Relaxed surfaces of SbNBa3 (P63/mmc)

Miller indices refer to the conventional cell with roughly a = 7.5 Å, c = 18.9 Å. A slab's termination, or an adsorbate's site, needn't be the most stable one. Unless it was free, the lattice is the bulk crystal's, which may come from another functional.

A (10-11) slab (36 Ba, 12 N and 12 Sb atoms), relaxed in r2SCAN with the first 25 atoms held:
60
Lattice="7.7246 0 0 3.8623 20.621 0 0 0 27.918" pbc="T T F"
Ba 5.793 16.583 11.602
Ba 9.656 16.583 11.602
N 3.862 14.672 12.125
Ba 7.725 2.488 12.513
Sb 3.862 2.443 12.646
Sb 7.725 9.211 12.61
Ba 3.862 9.285 12.635
Ba 5.672 12.776 12.58
Ba 9.777 12.776 12.58
Ba 1.931 5.911 12.656
Ba 5.794 5.911 12.656
Sb 3.862 19.16 13.665
Ba 7.725 19.234 13.69
N 3.862 7.055 14.228
Ba 3.862 15.498 14.766
Sb 7.725 15.571 14.791
Ba 3.862 4.825 15.821
Sb 7.725 4.899 15.846
Ba 1.931 8.2 15.799
Ba 5.794 8.2 15.799
Sb 3.862 11.668 15.81
Ba 2.052 1.335 15.876
Ba 5.672 1.335 15.876
Ba 7.725 11.622 15.942
N 7.725 20.06 16.33
Ba 7.725 17.222 8.41
Sb 3.862 17.553 8.806
Ba 7.725 7.018 9.448
Ba 1.977 10.466 9.459
Ba 5.748 10.466 9.459
Ba 3.862 14.032 9.549
Ba 1.809 3.464 9.618
Ba 5.915 3.464 9.618
Sb 3.862 7.085 9.721
Sb 7.725 13.809 9.791
N 7.725 1.728 10.197
Ba 5.672 20.181 10.262
Ba 9.777 20.181 10.262
N 7.725 9.338 10.485
N 7.725 18.418 10.669
N 7.725 4.874 10.913
N 3.862 11.464 10.954
Ba 5.785 18.127 16.786
Ba 9.664 18.127 16.786
N 7.725 9.192 17.63
N 3.862 2.682 17.719
N 3.862 16.365 17.786
Ba 5.907 14.571 18.19
Ba 9.542 14.571 18.19
N 7.725 12.387 18.262
Sb 7.725 0.429 18.655
Sb 3.862 6.923 18.695
Ba 3.862 0.03 18.95
Ba 1.951 3.67 18.867
Ba 5.774 3.67 18.867
Ba 7.725 7.188 18.931
Ba 5.908 10.732 18.908
Ba 9.541 10.732 18.908
Sb 7.725 17.196 19.622
Ba 3.862 17.536 20.029

A (10-10) slab (36 Ba, 12 N and 12 Sb atoms), relaxed in r2SCAN with the first 24 atoms held:
60
Lattice="7.7246 0 0 0 19.5058 0 0 0 29.0392" pbc="T T F"
Ba 1.931 11.345 12.29
Ba 5.794 11.345 12.29
Ba 1.931 17.913 12.29
Ba 5.794 17.913 12.29
Sb 0 1.515 13.405
Ba 3.862 1.592 13.405
Sb 0 8.238 13.405
Ba 3.862 8.16 13.405
N 0 12.983 13.405
N 0 16.275 13.405
Ba 1.81 14.629 14.45
Ba 5.915 14.629 14.45
Ba 2.052 4.876 14.59
Ba 5.672 4.876 14.59
N 3.862 3.23 15.635
N 3.862 6.522 15.635
Ba 0 11.345 15.634
Sb 3.862 11.267 15.635
Ba 0 17.913 15.634
Sb 3.862 17.991 15.635
Ba 1.931 1.592 16.749
Ba 5.793 1.592 16.749
Ba 1.931 8.16 16.749
Ba 5.793 8.16 16.749
Ba 1.702 4.876 8.204
Ba 6.023 4.876 8.204
N 0 3.323 9.124
N 0 6.43 9.124
Ba 3.862 11.83 9.061
Ba 3.862 17.428 9.061
Sb 0 11.328 9.313
Sb 0 17.931 9.313
Ba 1.781 1.343 9.971
Ba 5.944 1.343 9.971
Ba 1.781 8.41 9.971
Ba 5.944 8.41 9.971
N 3.862 9.936 10.727
N 3.862 19.322 10.727
Sb 3.862 4.876 11.136
Ba 0 14.629 11.057
Ba 0 4.876 11.272
Sb 3.862 14.629 11.43
Sb 0 4.876 17.609
Ba 3.862 14.629 17.768
Sb 0 14.629 17.903
Ba 3.862 4.876 17.982
N 0 0.183 18.312
N 0 9.57 18.312
Ba 2.082 11.096 19.068
Ba 5.643 11.096 19.068
Ba 2.082 18.162 19.068
Ba 5.643 18.162 19.068
Sb 3.862 1.575 19.726
Sb 3.862 8.178 19.726
N 3.862 13.076 19.915
N 3.862 16.183 19.915
Ba 0 2.077 19.978
Ba 0 7.676 19.978
Ba 2.161 14.629 20.835
Ba 5.564 14.629 20.835

A (10-11) slab (72 Ba, 24 N and 24 Sb atoms), relaxed in r2SCAN with the first 46 atoms held:
120
Lattice="15.4491 0 0 3.8623 20.621 0 0 0 28.4557" pbc="T T F"
N 3.862 14.672 12.125
N 11.587 14.672 12.125
Ba 7.725 2.488 12.513
Ba 15.449 2.488 12.513
Sb 3.862 2.443 12.646
Sb 11.587 2.443 12.646
Sb 7.725 9.211 12.61
Sb 15.449 9.211 12.61
Ba 3.862 9.285 12.635
Ba 11.587 9.285 12.635
Ba 5.672 12.776 12.58
Ba 9.777 12.776 12.58
Ba 13.397 12.776 12.58
Ba 17.502 12.776 12.58
Ba 1.931 5.911 12.656
Ba 5.794 5.911 12.656
Ba 9.655 5.911 12.656
Ba 13.518 5.911 12.656
Sb 3.862 19.16 13.665
Ba 7.725 19.234 13.69
Sb 11.587 19.16 13.665
Ba 15.449 19.234 13.69
N 3.862 7.055 14.228
N 11.587 7.055 14.228
Ba 3.862 15.498 14.766
Ba 11.587 15.498 14.766
Sb 7.725 15.571 14.791
Sb 15.449 15.571 14.791
Ba 3.862 4.825 15.821
Ba 11.587 4.825 15.821
Sb 7.725 4.899 15.846
Sb 15.449 4.899 15.846
Ba 1.931 8.2 15.799
Ba 5.794 8.2 15.799
Ba 9.655 8.2 15.799
Ba 13.518 8.2 15.799
Sb 3.862 11.668 15.81
Sb 11.587 11.668 15.81
Ba 2.052 1.335 15.876
Ba 5.672 1.335 15.876
Ba 9.777 1.335 15.876
Ba 13.397 1.335 15.876
Ba 7.725 11.622 15.942
Ba 15.449 11.622 15.942
N 7.725 20.06 16.33
N 15.449 20.06 16.33
Ba 7.722 17.166 8.438
Ba 15.433 17.241 8.446
N 15.111 9.34 8.503
Ba 12.968 9.97 8.509
Sb 11.57 17.548 8.825
Sb 3.865 17.558 8.828
Ba 15.698 7.155 9.275
Ba 16.737 10.753 9.515
Ba 9.546 3.478 9.642
Ba 7.705 7.012 9.577
Ba 5.55 10.407 9.565
Ba 11.641 13.938 9.56
Ba 3.855 14.019 9.558
Ba 1.77 3.461 9.676
Ba 5.878 3.464 9.65
Ba 13.653 3.514 9.683
Sb 11.364 6.933 9.706
Sb 4.008 6.992 9.745
Ba 9.534 10.526 9.694
Sb 7.691 13.785 9.802
Sb 15.425 14.027 9.917
N 7.709 1.736 10.19
N 15.452 1.674 10.153
Ba 5.63 20.128 10.368
Ba 9.801 20.111 10.386
Ba 13.345 20.136 10.393
Ba 17.537 20.161 10.363
N 7.731 18.43 10.649
N 15.432 18.494 10.67
N 7.705 4.887 10.803
N 15.433 4.73 10.944
N 3.983 11.528 10.918
N 11.303 11.509 10.902
Ba 5.802 16.547 11.648
Ba 9.633 16.507 11.625
Ba 13.515 16.57 11.652
Ba 17.362 16.576 11.651
Ba 5.796 18.161 16.804
Ba 9.679 18.225 16.83
Ba 13.509 18.185 16.807
Ba 17.399 18.155 16.805
N 11.467 2.582 17.538
N 15.465 9.38 17.511
N 4.146 2.602 17.554
N 7.744 9.224 17.653
N 3.88 16.237 17.786
N 11.58 16.302 17.806
Ba 5.966 14.596 18.063
Ba 9.51 14.62 18.069
Ba 13.681 14.603 18.088
Ba 17.223 14.57 18.092
N 7.74 12.374 18.266
N 15.447 12.437 18.302
Sb 0.024 0.083 18.539
Sb 7.758 0.325 18.654
Sb 11.441 7.119 18.711
Ba 5.915 3.585 18.762
Sb 4.085 7.178 18.75
Ba 5.903 10.632 18.814
Ba 9.571 10.646 18.806
Ba 13.679 10.65 18.779
Ba 17.245 10.596 18.773
Ba 11.594 0.091 18.897
Ba 3.808 0.172 18.896
Ba 14.162 3.357 18.941
Ba 9.899 3.703 18.89
Ba 7.744 7.098 18.879
Ba 15.2 6.955 19.181
Sb 7.742 17.183 19.631
Sb 15.447 17.174 19.628
Ba 2.481 4.14 19.947
N 15.788 4.77 19.952
Ba 3.878 17.49 20.01
Ba 11.589 17.565 20.018

A (11-20) slab (54 Ba, 18 N and 18 Sb atoms), relaxed in r2SCAN:
90
Lattice="13.3793 0 0 0 19.5058 0 0 0 27.3874" pbc="T T F"
Ba 1.266 1.904 8.167
Ba 1.266 7.849 8.167
Ba 12.113 11.657 8.167
Ba 12.113 17.602 8.167
Ba 9.941 4.876 8.343
Ba 3.438 14.629 8.343
N 0 0 9.114
N 0 9.753 9.114
Sb 13.197 4.876 9.894
Sb 0.182 14.629 9.894
Ba 10.946 1.494 10.022
N 9.037 3.295 10.034
Ba 6.814 4.876 9.962
N 9.037 6.458 10.034
Ba 10.946 8.259 10.022
Ba 2.433 11.247 10.022
N 4.342 13.048 10.034
Ba 6.565 14.629 9.962
N 4.342 16.211 10.034
Ba 2.433 18.012 10.022
Sb 4.203 1.665 10.106
Sb 4.203 8.088 10.106
Sb 9.176 11.418 10.106
Sb 9.176 17.841 10.106
Ba 7.629 1.52 11.509
Ba 7.629 8.233 11.509
Ba 5.75 11.273 11.509
Ba 5.75 17.986 11.509
Ba 3.192 4.876 11.79
Ba 10.187 14.629 11.79
Ba 1.057 1.668 11.885
Ba 9.909 4.876 11.864
Ba 1.057 8.085 11.885
Ba 12.322 11.421 11.885
Ba 3.471 14.629 11.864
Ba 12.322 17.838 11.885
N 6.69 0 13.694
Ba 4.505 1.543 13.694
Sb 11.156 1.46 13.694
N 1.949 3.179 13.694
Sb 6.561 4.876 13.694
Ba 13.354 4.876 13.694
N 1.949 6.574 13.694
Ba 4.505 8.21 13.694
Sb 11.156 8.293 13.694
N 6.69 9.753 13.694
Sb 2.223 11.213 13.694
Ba 8.874 11.296 13.694
N 11.43 12.932 13.694
Ba 0.025 14.629 13.694
Sb 6.819 14.629 13.694
N 11.43 16.327 13.694
Sb 2.223 18.046 13.694
Ba 8.874 17.963 13.694
Ba 1.057 1.668 15.502
Ba 9.909 4.876 15.524
Ba 1.057 8.085 15.502
Ba 12.322 11.421 15.502
Ba 3.471 14.629 15.524
Ba 12.322 17.838 15.502
Ba 3.192 4.876 15.597
Ba 10.187 14.629 15.597
Ba 7.629 1.52 15.878
Ba 7.629 8.233 15.878
Ba 5.75 11.273 15.878
Ba 5.75 17.986 15.878
Sb 4.203 1.665 17.281
Sb 4.203 8.088 17.281
Sb 9.176 11.418 17.281
Sb 9.176 17.841 17.281
Ba 10.946 1.494 17.365
N 9.037 3.295 17.354
Ba 6.814 4.876 17.426
N 9.037 6.458 17.354
Ba 10.946 8.259 17.365
Ba 2.433 11.247 17.365
N 4.342 13.048 17.354
Ba 6.565 14.629 17.426
N 4.342 16.211 17.354
Ba 2.433 18.012 17.365
Sb 13.197 4.876 17.493
Sb 0.182 14.629 17.493
N 0 0 18.274
N 0 9.753 18.274
Ba 9.941 4.876 19.044
Ba 3.438 14.629 19.044
Ba 1.266 1.904 19.221
Ba 1.266 7.849 19.221
Ba 12.113 11.657 19.221
Ba 12.113 17.602 19.221

A (10-13) slab (54 Ba, 18 N and 18 Sb atoms), relaxed in r2SCAN with the first 36 atoms held:
90
Lattice="7.7246 0 0 3.8623 27.9864 0 0 0 29.8349" pbc="T T F"
N 3.862 9.744 12.212
Ba 1.931 2.311 12.563
Ba 5.794 2.311 12.563
Ba 1.931 11.685 12.61
Ba 5.793 11.685 12.61
N 7.725 13.595 12.975
Ba 5.793 15.505 13.339
Ba 9.656 15.505 13.339
Ba 5.794 24.879 13.387
Ba 9.655 24.879 13.387
N 3.862 17.446 13.737
Sb 3.862 5.399 14.14
Ba 7.725 5.299 14.238
Ba 5.672 19.342 14.189
Ba 9.777 19.342 14.189
N 7.725 2.653 14.514
Sb 7.725 27.844 14.838
Ba 3.862 9.287 14.941
Ba 3.862 27.899 14.893
Sb 7.725 9.341 14.997
N 3.862 25.19 15.306
Sb 3.862 13.052 15.615
Ba 7.725 13.106 15.671
Ba 3.862 22.48 15.718
Sb 7.725 22.535 15.774
N 3.862 19.74 16.098
Ba 1.81 3.051 16.423
Ba 5.915 3.051 16.423
Ba 3.862 17.094 16.374
Sb 7.725 16.994 16.471
N 7.725 4.947 16.875
Ba 5.794 25.5 17.225
Ba 9.655 25.5 17.225
Ba 1.931 6.888 17.272
Ba 5.794 6.888 17.272
N 3.862 8.798 17.637
Ba 2.831 16.539 8.048
Ba 6.191 19.7 8.334
Ba 6.573 7.262 8.411
N 3.918 18.594 8.517
Ba 1.853 1.64 8.796
Ba 5.817 1.615 8.825
Ba 9.91 20.349 9.061
N 7.571 21.991 9.217
Ba 3.936 10.032 9.544
Ba 5.828 23.877 9.472
Ba 9.318 24.016 9.511
N 4.55 7.4 9.758
Sb 7.763 10.193 9.878
N 3.828 1.866 10.16
Sb 7.704 4.401 10.225
Ba 3.796 5.053 10.206
Ba 7.692 13.969 10.338
Sb 3.889 14.157 10.485
Sb 8.017 17.841 10.79
Ba 4.209 17.769 11.087
Sb 3.822 27.408 11.089
N 7.623 24.612 11.204
Ba 7.638 27.229 11.221
Ba 7.539 21.696 11.695
Ba 2.065 7.985 11.835
Sb 3.779 21.943 11.819
Ba 5.782 7.942 12.006
Ba 9.423 19.772 17.884
Ba 5.812 10.75 18.041
Ba 1.882 10.766 18.06
N 7.667 12.637 18.384
Ba 5.681 19.971 18.448
Sb 7.721 0.559 18.52
Ba 3.864 0.737 18.746
Ba 5.758 14.607 18.915
Ba 9.544 14.66 18.998
N 7.714 26.03 19.233
Sb 3.862 4.45 19.308
Sb 3.798 23.302 19.448
Ba 7.726 4.6 19.54
Ba 7.607 22.992 19.469
Sb 7.72 8.168 19.911
N 8.072 20.571 19.921
Sb 3.692 17.705 20.137
Ba 3.855 8.362 20.324
N 7.614 14.991 20.561
Sb 3.829 11.996 20.674
Ba 9.541 26.618 20.891
Ba 5.901 26.659 20.913
Ba 7.639 12.482 21.153
Ba 7.538 17.267 21.153
N 3.865 0.403 21.36
Ba 9.992 20.617 21.401
Ba 3.898 2.541 22.193
